Relaxed structures: Pnma Sb2Se3(100) on Fm-3m MgSe(100)

1 cell of Sb2Se3(100) on 3 of MgSe(100), with [010] along [011]; the film is strained by −0.6% and −3.4% in the plane and +2.2% along its normal. The learned potential PET-MAD placed the film on the substrate, for up to three pairs of terminations. DFT then relaxed up to 6 Å on each side of the interface, with the rest of the substrate held and the rest of the film rigid, and the same atoms of each slab alone.

The interface (21 Mg, 16 Sb and 45 Se atoms), relaxed in r2SCAN+rVV10:
82
Lattice="3.8544 0 0 0 11.5633 0 0 0 56" pbc="T T F"
Se 1.933 1.92 6.609
Se 1.933 5.774 6.609
Se 1.933 9.629 6.609
Mg 0.005 3.851 6.822
Mg 0.005 7.705 6.822
Mg 0.005 11.559 6.822
Mg 1.928 1.928 9.346
Mg 1.928 5.783 9.346
Mg 1.928 9.637 9.346
Se 3.853 3.852 9.452
Se 3.853 7.706 9.452
Se 3.853 11.561 9.452
Mg 0 0 12.14
Se 1.927 1.927 12.14
Mg 0 3.854 12.14
Se 1.927 5.782 12.14
Mg 0 7.709 12.14
Se 1.927 9.636 12.14
Se 0 0 14.865
Mg 1.927 1.927 14.865
Se 0 3.854 14.865
Mg 1.927 5.782 14.865
Se 0 7.709 14.865
Mg 1.927 9.636 14.865
Mg 0 0 17.591
Se 1.927 1.927 17.591
Mg 0 3.854 17.591
Se 1.927 5.782 17.591
Mg 0 7.709 17.591
Se 1.927 9.636 17.591
Se 0.001 0.021 20.333
Se 0.001 3.853 20.301
Se 0.001 7.687 20.27
Mg 1.928 1.92 20.356
Mg 1.928 5.787 20.375
Mg 1.928 9.636 20.357
Mg 0 3.895 22.91
Mg 0.001 7.714 22.887
Se 1.928 9.585 23.032
Mg 0 11.523 23.01
Se 1.928 1.984 23.167
Se 1.928 5.79 23.176
Se 3.853 11.239 25.727
Sb 1.925 1.388 26.425
Se 1.925 8.118 26.615
Se 3.852 3.556 27.763
Sb 3.852 9.167 28.073
Sb 1.923 5.527 28.728
Se 1.926 0.475 28.904
Se 3.851 7.141 29.916
Sb 3.853 2.266 30.051
Se 1.925 4.183 30.953
Se 3.848 10.004 31.852
Sb 1.923 8.191 32.674
Se 1.92 1.402 32.848
Se 3.852 6.228 33.807
Sb 3.848 11.555 34.047
Sb 1.926 3.923 34.81
Se 1.921 9.273 35.048
Se 0 2.539 36.026
Sb 3.852 7.296 36.193
Se 1.923 5.487 37.006
Se 3.852 11.272 37.974
Sb 1.925 1.518 38.803
Se 1.923 8.307 38.968
Se 3.848 3.484 39.94
Sb 3.849 9.714 40.164
Sb 1.92 5.784 40.948
Se 1.923 0.437 41.181
Se 3.845 7.177 42.151
Sb 3.847 2.41 42.318
Se 1.92 4.223 43.14
Se 3.848 10.004 44.108
Sb 1.92 8.152 44.965
Se 1.918 1.447 45.177
Se 0.001 6.226 46.099
Sb 3.845 11.488 46.298
Sb 1.922 3.683 47.284
Se 1.923 9.304 47.288
Sb 3.848 7.215 48.481
Se 3.848 2.401 48.552
Se 1.921 5.499 49.392

The strained slab of Pnma Sb2Se3(100) alone (16 Sb and 24 Se atoms), relaxed in r2SCAN+rVV10:
40
Lattice="3.8544 0 0 0 11.5633 0 0 0 38.4" pbc="T T F"
Se 3.846 11.24 7.351
Sb 1.919 1.386 8.244
Se 1.917 8.158 8.171
Se 3.846 3.483 9.44
Sb 3.845 9.42 9.454
Sb 1.918 5.675 10.421
Se 1.919 0.422 10.625
Se 3.846 7.199 11.532
Sb 3.846 2.349 11.768
Se 1.919 4.219 12.619
Se 3.845 9.98 13.531
Sb 1.92 8.167 14.353
Se 1.917 1.379 14.527
Se 3.849 6.205 15.487
Sb 3.845 11.531 15.726
Sb 1.922 3.899 16.489
Se 1.918 9.249 16.728
Se 3.851 2.515 17.706
Sb 3.849 7.273 17.872
Se 1.92 5.463 18.685
Se 3.849 11.249 19.653
Sb 1.922 1.494 20.482
Se 1.92 8.284 20.648
Se 3.845 3.461 21.619
Sb 3.845 9.691 21.843
Sb 1.917 5.76 22.628
Se 1.919 0.414 22.86
Se 3.842 7.154 23.83
Sb 3.844 2.386 23.997
Se 1.917 4.199 24.82
Se 3.845 9.98 25.788
Sb 1.917 8.129 26.645
Se 1.915 1.424 26.857
Se 3.852 6.203 27.779
Sb 3.842 11.464 27.978
Sb 1.918 3.66 28.963
Se 1.92 9.281 28.967
Se 3.845 2.378 30.231
Sb 3.845 7.191 30.161
Se 1.918 5.476 31.071
